Relaxed structures: P42/mnm IrO2(110) on Pm-3m BaSnO3(100)

4 cells of IrO2(110) on 5 of BaSnO3(100), with [1-1-2] along [012]; the film is strained by +3.2% and +3.1% in the plane and −1.2% along its normal. The learned potential PET-MAD placed the film on the substrate, for up to three pairs of terminations. DFT then relaxed up to 6 Å on each side of the interface, with the rest of the substrate held and the rest of the film rigid, and the same atoms of each slab alone.

The interface (25 Ba, 32 Ir, 139 O and 25 Sn atoms), relaxed in r2SCAN+rVV10:
221
Lattice="4.1233 8.2465 0 -8.2465 4.1233 0 0 0 46.08" pbc="T T F"
O -2.065 2.06 7.027
O -6.188 6.183 7.027
O -2.065 6.183 7.027
O 2.059 6.183 7.027
O -2.065 10.307 7.027
Ba -8.245 4.122 7.152
Ba -4.122 4.122 7.152
Ba 0.001 4.122 7.152
Ba -4.122 8.245 7.152
Ba 0.001 8.245 7.152
Sn -2.063 2.059 9.066
O 0 2.06 9.088
O -6.184 4.122 9.088
O -2.061 4.122 9.088
Sn -6.186 6.183 9.066
O -4.123 6.183 9.088
Sn -2.063 6.183 9.066
O 0 6.183 9.088
Sn 2.061 6.183 9.066
O -6.184 8.245 9.088
O -2.061 8.245 9.088
O 2.062 8.245 9.088
O -4.123 10.307 9.088
Sn -2.063 10.306 9.066
O 0 10.307 9.088
O -2.063 2.062 11.137
O -6.186 6.185 11.137
O -2.063 6.185 11.137
O 2.061 6.185 11.137
O -2.063 10.309 11.137
Ba -4.126 4.12 11.166
Ba -0.003 4.12 11.166
Ba -4.126 8.244 11.166
Ba -0.002 8.244 11.166
Ba 4.121 8.244 11.166
O -4.123 2.062 13.2
Sn -2.062 2.062 13.2
O 0 2.062 13.2
O -6.185 4.123 13.2
O -2.062 4.123 13.2
O 2.062 4.123 13.2
Sn -6.185 6.185 13.2
O -4.123 6.185 13.2
Sn -2.062 6.185 13.2
O 0 6.185 13.2
Sn 2.062 6.185 13.2
O -2.062 8.247 13.2
O 2.062 8.246 13.2
O -4.123 10.308 13.2
Sn -2.062 10.308 13.2
Ba 0 0 15.262
O -2.062 2.062 15.262
Ba -4.123 4.123 15.262
Ba 0 4.123 15.262
O -6.185 6.185 15.262
O -2.062 6.185 15.262
O 2.062 6.185 15.262
Ba -4.123 8.246 15.262
Ba 0 8.246 15.262
O -2.062 10.308 15.262
O -4.123 2.062 17.324
Sn -2.062 2.062 17.324
O 0 2.062 17.324
O -6.185 4.123 17.324
O -2.062 4.123 17.324
O 2.062 4.123 17.324
Sn -6.185 6.185 17.324
O -4.123 6.185 17.324
Sn -2.062 6.185 17.324
O 0 6.185 17.324
Sn 2.062 6.185 17.324
O -2.062 8.247 17.324
O 2.062 8.246 17.324
O -4.123 10.308 17.324
Sn -2.062 10.308 17.324
Ba 0 0 19.385
O -2.062 2.062 19.385
Ba -4.123 4.123 19.385
Ba 0 4.123 19.385
O -6.185 6.185 19.385
O -2.062 6.185 19.385
O 2.062 6.185 19.385
Ba -4.123 8.246 19.385
Ba 0 8.246 19.385
O -2.062 10.308 19.385
Sn -2.048 2.054 21.429
O 0.014 2.09 21.377
O -6.176 4.13 21.427
O -0.014 6.158 21.377
Sn 2.048 6.193 21.429
O -2.07 8.24 21.428
O 2.062 8.247 21.381
O -4.131 10.331 21.445
Sn -2.061 10.309 21.434
O 0.009 10.287 21.445
O -2.104 4.129 21.474
Sn -6.196 6.189 21.485
O -4.122 6.186 21.495
Sn -2.05 6.181 21.485
O -6.142 8.241 21.473
O -1.861 1.976 23.448
Ba -4.148 4.127 23.42
O 1.862 6.27 23.448
Ba -4.1 8.246 23.42
Ba -8.22 4.133 23.452
Ba 0.002 4.122 23.506
Ba -0.027 8.238 23.451
O -2.062 10.309 23.479
O -6.34 6.083 23.653
O -1.902 6.288 23.655
O -4.218 2.148 25.146
O -4.029 10.227 25.147
O -1.998 3.915 25.185
O 2.003 4.332 25.186
O -4.12 6.187 25.167
O 2.06 8.247 25.21
Sn -2.267 1.978 25.459
Sn 2.264 6.27 25.462
Sn -2.062 10.31 25.574
Sn -2.268 5.79 25.802
Sn -5.969 6.581 25.807
O 0.387 2.36 26.43
O -6.447 3.839 26.445
O -0.379 5.894 26.428
O -1.794 8.537 26.448
O -3.464 4.75 27.334
O -4.768 7.631 27.329
O -2.499 1.615 27.394
O 2.511 6.64 27.395
Ir 0.486 2.561 28.435
Ir -6.687 3.63 28.421
O -6.038 5.554 28.404
Ir -0.474 5.695 28.435
O -2.194 6.826 28.41
Ir -1.549 8.75 28.422
O -3.244 9.897 28.422
O -0.868 10.73 28.421
O -0.144 0.625 28.493
Ir -3.057 3.149 28.531
O -1.158 3.767 28.46
O 1.17 4.489 28.459
Ir -4.116 6.192 28.549
O 0.154 7.631 28.491
Ir 2.067 8.251 28.537
Ir -5.177 9.228 28.529
O -2.57 1.561 29.698
O -3.592 4.656 29.703
O 2.583 6.694 29.697
O -4.643 7.726 29.706
O 0.527 2.59 30.411
O -6.709 3.602 30.39
O -0.514 5.667 30.412
O -1.521 8.779 30.391
Ir -2.57 1.549 31.616
O -4.26 2.705 31.606
O -1.908 3.484 31.616
Ir 0.009 4.129 31.597
Ir -3.598 4.639 31.618
O 1.927 4.771 31.615
Ir -7.204 5.159 31.588
O -5.284 5.794 31.608
O -2.946 6.581 31.609
Ir 2.584 6.708 31.616
Ir -1.029 7.221 31.589
Ir -4.633 7.736 31.619
O 0.893 7.859 31.609
O 3.244 8.643 31.609
O -3.976 9.671 31.606
Ir -2.056 10.313 31.586
O 0.523 2.582 32.778
O -6.693 3.613 32.778
O -0.508 5.675 32.778
O -1.539 8.767 32.778
O -2.571 1.553 33.545
O -3.602 4.645 33.545
O 2.583 6.707 33.545
O -4.633 7.738 33.545
O -0.142 0.646 34.742
Ir 0.521 2.585 34.736
Ir -3.086 3.098 34.733
Ir -6.695 3.616 34.736
O -1.173 3.738 34.742
O 1.183 4.523 34.736
O -6.033 5.553 34.736
Ir -0.51 5.678 34.736
Ir -4.117 6.19 34.733
O -2.203 6.83 34.742
O 0.152 7.615 34.736
Ir 2.068 8.252 34.733
Ir -1.541 8.77 34.736
Ir -5.148 9.283 34.733
O -3.234 9.923 34.742
O -0.879 10.707 34.736
O -2.578 1.55 35.903
O -3.609 4.642 35.903
O 2.576 6.704 35.903
O -4.64 7.734 35.903
O 0.522 2.588 36.672
O -6.694 3.619 36.672
O -0.509 5.681 36.672
O -1.54 8.773 36.672
Ir -2.569 1.56 37.809
Ir -3.6 4.653 37.809
Ir 2.585 6.714 37.809
Ir -4.631 7.745 37.809
O -4.254 2.714 37.939
O -1.914 3.494 37.938
Ir 0.01 4.136 37.901
O 1.931 4.776 37.939
Ir -7.206 5.166 37.901
O -5.285 5.807 37.939
O -2.945 6.586 37.938
Ir -1.021 7.228 37.901
O 0.9 7.869 37.939
O 3.24 8.648 37.938
O -3.976 9.679 37.938
Ir -2.052 10.321 37.901
O 0.526 2.59 39.01
O -6.69 3.62 39.01
O -0.505 5.682 39.01
O -1.536 8.775 39.01

The strained slab of P42/mnm IrO2(110) alone (32 Ir and 64 O atoms), relaxed in r2SCAN+rVV10:
96
Lattice="4.1233 8.2465 0 -8.2465 4.1233 0 0 0 25.6" pbc="T T F"
O -2.564 1.556 6.961
O -3.595 4.648 6.961
O 2.59 6.71 6.961
O -4.626 7.741 6.96
O -0.13 0.649 8.083
Ir -3.08 3.102 8.095
O -1.161 3.741 8.083
O 1.186 4.524 8.082
O -6.03 5.555 8.082
Ir -4.111 6.194 8.095
O -2.192 6.834 8.083
O 0.155 7.616 8.082
Ir 2.074 8.256 8.095
Ir -5.142 9.287 8.095
O -3.223 9.926 8.083
O -0.876 10.709 8.082
Ir 0.528 2.586 8.174
Ir -6.688 3.617 8.174
Ir -0.503 5.679 8.174
Ir -1.534 8.771 8.174
O -2.566 1.555 9.294
O -3.597 4.648 9.294
O 2.589 6.709 9.294
O -4.627 7.74 9.294
O 0.524 2.584 10.075
O -6.692 3.615 10.075
O -0.507 5.677 10.075
O -1.538 8.769 10.075
Ir -2.567 1.555 11.231
O -4.254 2.71 11.231
O -1.91 3.491 11.233
Ir 0.01 4.131 11.243
Ir -3.598 4.647 11.231
O 1.931 4.771 11.231
Ir -7.205 5.162 11.243
O -5.285 5.802 11.231
O -2.941 6.584 11.233
Ir 2.587 6.709 11.231
Ir -1.02 7.223 11.243
Ir -4.628 7.74 11.231
O 0.9 7.864 11.231
O 3.244 8.645 11.233
O -3.972 9.676 11.233
Ir -2.051 10.316 11.243
O 0.526 2.584 12.416
O -6.69 3.615 12.416
O -0.505 5.677 12.416
O -1.536 8.769 12.416
O -2.568 1.555 13.184
O -3.599 4.647 13.184
O 2.586 6.709 13.184
O -4.629 7.74 13.184
O -0.139 0.648 14.38
Ir 0.524 2.587 14.375
Ir -3.083 3.1 14.372
Ir -6.692 3.618 14.375
O -1.169 3.74 14.38
O 1.186 4.525 14.374
O -6.03 5.556 14.374
Ir -0.507 5.68 14.375
Ir -4.114 6.192 14.372
O -2.2 6.833 14.38
O 0.155 7.617 14.374
Ir 2.071 8.254 14.372
Ir -1.538 8.772 14.375
Ir -5.145 9.285 14.372
O -3.231 9.925 14.38
O -0.876 10.71 14.374
O -2.575 1.552 15.541
O -3.605 4.644 15.541
O 2.579 6.706 15.541
O -4.636 7.737 15.541
O 0.525 2.591 16.31
O -6.691 3.621 16.31
O -0.506 5.683 16.31
O -1.536 8.775 16.31
Ir -2.566 1.562 17.448
Ir -3.597 4.655 17.448
Ir 2.588 6.716 17.448
Ir -4.627 7.747 17.448
Ir 0.013 4.138 17.539
Ir -7.203 5.168 17.539
Ir -1.018 7.23 17.539
Ir -2.049 10.323 17.539
O -4.251 2.716 17.577
O -1.911 3.496 17.576
O 1.934 4.778 17.577
O -5.281 5.809 17.577
O -2.942 6.588 17.576
O 0.903 7.871 17.577
O 3.243 8.65 17.576
O -3.973 9.681 17.576
O 0.529 2.592 18.648
O -6.687 3.623 18.648
O -0.502 5.684 18.648
O -1.533 8.777 18.648

The interface (25 Ba, 32 Ir, 139 O and 25 Sn atoms), relaxed in r2SCAN+rVV10:
221
Lattice="4.1233 8.2465 0 -8.2465 4.1233 0 0 0 46.08" pbc="T T F"
O -0.001 2.059 6.832
O -6.182 4.122 6.832
O -2.059 4.122 6.832
O -4.124 6.182 6.832
O -0.001 6.182 6.832
O -6.182 8.245 6.832
O -2.059 8.245 6.832
O 2.064 8.245 6.832
O -4.124 10.306 6.832
O -0.001 10.306 6.832
Sn -2.063 2.06 6.851
Sn -6.187 6.184 6.851
Sn -2.063 6.184 6.851
Sn 2.06 6.184 6.851
Sn -2.063 10.307 6.851
Ba -4.125 4.12 8.824
Ba -0.002 4.12 8.824
Ba -4.125 8.243 8.824
Ba -0.002 8.243 8.824
Ba 4.122 8.243 8.824
O -2.062 2.061 8.877
O -6.185 6.184 8.877
O -2.062 6.184 8.877
O 2.062 6.184 8.877
O -2.062 10.307 8.877
O -4.123 2.061 10.933
Sn -2.061 2.06 10.939
O 0.001 2.061 10.933
O -6.183 4.122 10.934
O -2.059 4.122 10.934
Sn -6.184 6.183 10.939
O -4.123 6.184 10.933
Sn -2.061 6.183 10.939
O 0.001 6.184 10.933
Sn 2.062 6.183 10.939
O -6.183 8.245 10.934
O -2.059 8.245 10.934
O 2.064 8.245 10.934
O -4.122 10.308 10.933
Sn -2.061 10.306 10.939
Ba 0 0 12.994
O -2.062 2.062 12.994
Ba -4.123 4.123 12.994
Ba 0 4.123 12.994
O -6.185 6.185 12.994
O -2.062 6.185 12.994
O 2.062 6.185 12.994
Ba -4.123 8.246 12.994
Ba 0 8.246 12.994
O -2.062 10.308 12.994
O -4.123 2.062 15.055
Sn -2.062 2.062 15.055
O 0 2.062 15.055
O -6.185 4.123 15.055
O -2.062 4.123 15.055
O 2.062 4.123 15.055
Sn -6.185 6.185 15.055
O -4.123 6.185 15.055
Sn -2.062 6.185 15.055
O 0 6.185 15.055
Sn 2.062 6.185 15.055
O -2.062 8.247 15.055
O 2.062 8.246 15.055
O -4.123 10.308 15.055
Sn -2.062 10.308 15.055
Ba 0 0 17.117
O -2.062 2.062 17.117
Ba -4.123 4.123 17.117
Ba 0 4.123 17.117
O -6.185 6.185 17.117
O -2.062 6.185 17.117
O 2.062 6.185 17.117
Ba -4.123 8.246 17.117
Ba 0 8.246 17.117
O -2.062 10.308 17.117
O -4.123 2.062 19.179
Sn -2.062 2.062 19.179
O 0 2.062 19.179
O -6.185 4.123 19.179
O -2.062 4.123 19.179
O 2.062 4.123 19.179
Sn -6.185 6.185 19.179
O -4.123 6.185 19.179
Sn -2.062 6.185 19.179
O 0 6.185 19.179
Sn 2.062 6.185 19.179
O -2.062 8.247 19.179
O 2.062 8.246 19.179
O -4.123 10.308 19.179
Sn -2.062 10.308 19.179
O -2.092 2.065 21.206
Ba -4.144 4.149 21.235
Ba 0.026 4.168 21.249
O -6.22 6.162 21.237
O 1.997 6.27 21.247
Ba -0.043 8.211 21.241
O -1.962 10.294 21.248
Ba -4.093 12.345 21.217
O -2.031 6.128 21.267
Ba -4.105 8.235 21.264
O -4.119 10.355 23.09
Sn -2.06 2.07 23.182
O -6.176 8.248 23.193
O -6.179 4.107 23.255
Sn -6.187 6.186 23.291
O -4.095 6.157 23.255
Sn 2.091 6.209 23.317
O -2.047 8.228 23.274
Sn -2.081 10.288 23.333
O -0.061 2.033 23.389
Sn -2.059 6.168 23.394
O 0 6.194 23.35
O -4.064 2.077 23.508
O -2.032 4.066 23.471
O 2.048 8.332 23.509
Ba -8.091 4.087 25.334
O 2.261 6.119 25.284
O -6.164 6.173 25.258
O -2.254 10.293 25.331
Ba -4.163 4.177 25.382
Ba -4.272 8.179 25.402
Ba -0.171 8.208 25.42
Ba 0.222 4.268 25.463
O -2.108 6.224 25.473
O -1.331 2.602 26.746
O -5.356 4.826 27.537
O 0.831 6.914 27.534
O -6.271 7.986 27.498
O -0.127 10.014 27.524
O 0.5 1.638 28.644
Ir -1.197 2.761 28.582
O -2.879 3.946 28.606
O -0.516 4.701 28.554
Ir -2.203 5.888 28.628
O -3.893 7.048 28.556
O -1.55 7.84 28.577
O -4.924 10.153 28.63
Ir -4.798 3.306 28.694
Ir 1.413 5.38 28.673
Ir -5.821 6.407 28.666
Ir 0.369 8.463 28.702
Ir -3.216 8.997 28.711
O 2.285 9.08 28.707
O -2.58 10.922 28.658
Ir -4.273 12.066 28.754
O -6.32 7.957 29.848
O -5.317 4.859 29.862
O 0.868 6.911 29.869
O -0.148 10.009 29.874
O -1.172 2.809 30.577
O -2.222 5.874 30.567
O -3.316 8.953 30.62
O 3.975 7.964 30.654
Ir -0.679 1.272 31.788
O -3.627 3.699 31.788
Ir 1.908 3.828 31.784
Ir -1.702 4.329 31.767
Ir -5.314 4.857 31.789
O 0.218 4.979 31.781
O 2.558 5.766 31.792
O -6.999 6.021 31.784
O -4.655 6.787 31.786
Ir 0.871 6.918 31.793
Ir -2.739 7.422 31.777
O -0.821 8.071 31.779
O 1.526 8.86 31.794
Ir -0.163 10.009 31.796
Ir -3.769 10.524 31.8
O -1.849 11.161 31.785
O -1.191 2.795 32.964
O -2.222 5.887 32.964
O 3.963 7.949 32.964
O -3.253 8.979 32.964
O 1.9 3.827 33.732
O -5.316 4.857 33.732
O 0.869 6.919 33.732
O -0.162 10.012 33.732
O 0.499 1.642 34.922
Ir -1.194 2.797 34.923
Ir -4.8 3.31 34.92
O -2.887 3.95 34.929
O -0.531 4.735 34.922
Ir 1.385 5.372 34.92
Ir -2.224 5.89 34.923
Ir -5.831 6.402 34.92
O -3.917 7.043 34.929
O -1.562 7.827 34.922
Ir 3.961 7.951 34.923
Ir 0.354 8.464 34.92
Ir -3.255 8.982 34.923
O 2.268 9.104 34.929
O -4.948 10.135 34.929
O -2.593 10.92 34.922
O 1.893 3.823 36.09
O -5.323 4.854 36.09
O 0.862 6.916 36.09
O -0.169 10.008 36.09
O -1.192 2.801 36.859
O -2.223 5.893 36.859
O 3.962 7.955 36.859
O -3.254 8.986 36.859
Ir 1.902 3.834 37.996
Ir -5.314 4.865 37.996
Ir 0.871 6.927 37.996
Ir -0.16 10.019 37.996
Ir -0.674 1.255 38.087
O -3.629 3.706 38.124
Ir -1.704 4.348 38.087
O 0.217 4.988 38.125
O 2.556 5.768 38.124
O -6.999 6.019 38.125
O -4.66 6.799 38.124
Ir -2.735 7.44 38.087
O -0.814 8.081 38.125
O 1.525 8.86 38.124
Ir -3.766 10.533 38.087
O -1.845 11.173 38.125
O -1.188 2.802 39.196
O -2.219 5.894 39.196
O 3.966 7.956 39.196
O -3.25 8.987 39.196
